Relaxed crystal structures

CdAl4Sb4S (I-4), relaxed in r2SCAN:
{"group": "I-4", "cell": {"a": 9.62, "c": 6.083}, "sites": [["Cd", "2a", 0, 0, 0], ["S", "2c", 0, 0.5, 0.25], ["Al", "8g", 0.4063, 0.189, 0.9836], ["Sb", "8g", 0.2131, 0.1054, 0.2616]]}

Bi3Te2Se (P-3m1), relaxed in r2SCAN:
{"group": "P-3m1", "cell": {"a": 4.362, "c": 25.265}, "sites": [["Bi", "2c", 0, 0, 0.1351], ["Bi", "2d", "1/3", "2/3", 0.2805], ["Bi", "2d", "1/3", "2/3", 0.5333], ["Te", "2c", 0, 0, 0.3495], ["Te", "2d", "1/3", "2/3", 0.0667], ["Se", "2d", "1/3", "2/3", 0.7918]]}

Bi2Te2Se (R-3m), relaxed in r2SCAN:
{"group": "R-3m", "cell": {"a": 4.326, "c": 31.913}, "sites": [["Se", "3a", 0, 0, 0], ["Bi", "6c", 0, 0, 0.3916], ["Te", "6c", 0, 0, 0.2202]]}

La4AgTe3 (Pm-3m), relaxed in r2SCAN:
{"group": "Pm-3m", "cell": {"a": 6.466}, "sites": [["Ag", "1a", 0, 0, 0], ["Te", "3c", 0, 0.5, 0.5], ["La", "3d", 0.5, 0, 0], ["La", "1b", 0.5, 0.5, 0.5]]}
